Relaxed structures: InP0.9375Sb0.0625/CdS on InP0.9375Sb0.0625(110)

Each layer is strained to the substrate's lattice, and an alloy is one quasirandom cell.

Bulk CdS, strained in its (110) plane (CdS), relaxed in r2SCAN+rVV10:
{"group": "Imm2", "cell": {"a": 4.097, "b": 4.19, "c": 5.925}, "sites": [["Cd", "2a", 0, 0, 0.2525], ["S", "2b", 0, 0.5, 0.4975]]}

A superlattice of the two layers (32 Cd, 32 In, 30 P, 32 S and 2 Sb atoms), relaxed in r2SCAN:
128
Lattice="8.3792 0 0 0 11.85 0 0 0 33.1509" pbc="T T T"
P 2.095 4.512 0.988
P 6.284 10.45 0.983
P 6.284 4.52 1.057
In 0.013 5.932 1.103
In 4.176 5.932 1.103
P 2.095 10.45 1.07
In 4.191 0.027 1.155
In 8.378 0.027 1.155
In 6.284 8.882 2.967
P 0.023 1.654 3.121
P 4.166 1.654 3.121
In 2.095 3.146 3.109
P 0.03 7.484 3.114
P 4.159 7.484 3.114
In 6.284 3.097 3.162
In 2.095 9.012 3.158
In 0.12 0.235 5.235
In 4.069 0.235 5.235
P 2.095 4.57 5.238
In 4.192 6.042 5.234
In 8.377 6.042 5.234
Sb 6.284 10.474 5.207
P 6.284 4.567 5.254
P 2.095 10.489 5.254
In 2.095 3.119 7.348
In 6.284 3.089 7.339
P 0.026 7.495 7.344
P 4.163 7.495 7.344
In 2.095 9.012 7.345
P 0.019 1.642 7.352
P 4.171 1.642 7.352
In 6.284 8.901 7.452
In 0.004 0.118 9.414
In 4.186 0.118 9.414
P 2.095 4.569 9.425
P 6.284 4.569 9.425
In 0.016 6.017 9.416
In 4.173 6.017 9.416
P 2.095 10.494 9.427
P 6.284 10.492 9.432
In 6.284 8.908 11.422
P 0.019 1.639 11.475
P 4.171 1.639 11.475
In 2.095 3.117 11.499
In 6.284 3.088 11.511
P 0.025 7.496 11.487
P 4.165 7.496 11.487
In 2.095 9.011 11.51
In 0.125 0.243 13.598
In 4.064 0.243 13.598
P 2.095 4.577 13.607
P 6.284 4.571 13.598
In 4.192 6.048 13.598
In 8.376 6.048 13.598
P 2.095 10.49 13.607
Sb 6.284 10.488 13.67
In 6.284 3.004 15.61
In 2.095 8.918 15.626
P 0.027 1.615 15.724
P 4.162 1.615 15.724
In 2.095 3.069 15.665
P 0.038 7.425 15.736
P 4.152 7.425 15.736
In 6.284 8.777 15.817
Cd 0.014 5.878 17.73
Cd 4.175 5.878 17.73
S 2.095 10.312 17.75
Cd 4.195 11.834 17.664
Cd 8.374 11.834 17.664
S 2.095 4.372 17.836
S 6.284 4.377 17.762
S 6.285 10.3 17.845
S 4.198 1.354 19.833
S 8.371 1.354 19.833
Cd 2.095 2.781 19.848
Cd 6.284 2.817 19.806
Cd 2.095 8.756 19.803
S 0.001 7.303 19.851
S 4.189 7.303 19.851
Cd 6.284 8.749 19.887
S 2.095 4.324 21.873
S 6.284 4.328 21.858
Cd 0.003 5.78 21.892
Cd 4.187 5.78 21.892
S 2.095 10.256 21.862
S 6.284 10.267 21.913
Cd 0.002 11.712 21.893
Cd 4.187 11.712 21.893
S 0.001 1.372 23.942
S 4.189 1.372 23.942
Cd 2.095 2.825 23.93
Cd 6.284 2.827 23.919
S 0.003 7.289 23.942
S 4.187 7.289 23.942
Cd 6.284 8.738 23.945
Cd 2.095 8.751 23.92
S 2.095 4.333 25.98
S 6.284 4.33 25.979
Cd 0.001 5.785 25.997
Cd 4.189 5.785 25.997
S 2.095 10.256 25.979
S 6.284 10.264 25.978
Cd 0.002 11.716 25.998
Cd 4.188 11.717 25.998
Cd 2.095 2.826 28.026
Cd 6.284 2.827 28.035
Cd 6.284 8.737 28.007
Cd 2.095 8.75 28.033
S 0.001 1.374 28.053
S 4.189 1.374 28.053
S 0.003 7.29 28.052
S 4.187 7.29 28.052
S 6.284 10.271 30.031
S 2.095 4.332 30.076
S 6.284 4.332 30.09
Cd 0.001 5.782 30.104
Cd 4.188 5.782 30.104
S 2.095 10.259 30.085
Cd 0.002 11.711 30.101
Cd 4.188 11.711 30.101
S 4.191 7.351 32.141
S 8.378 7.351 32.141
S 4.197 1.401 32.156
S 8.372 1.401 32.156
Cd 2.095 2.9 32.197
Cd 6.284 2.935 32.236
Cd 2.095 8.875 32.237
Cd 6.284 8.876 32.157
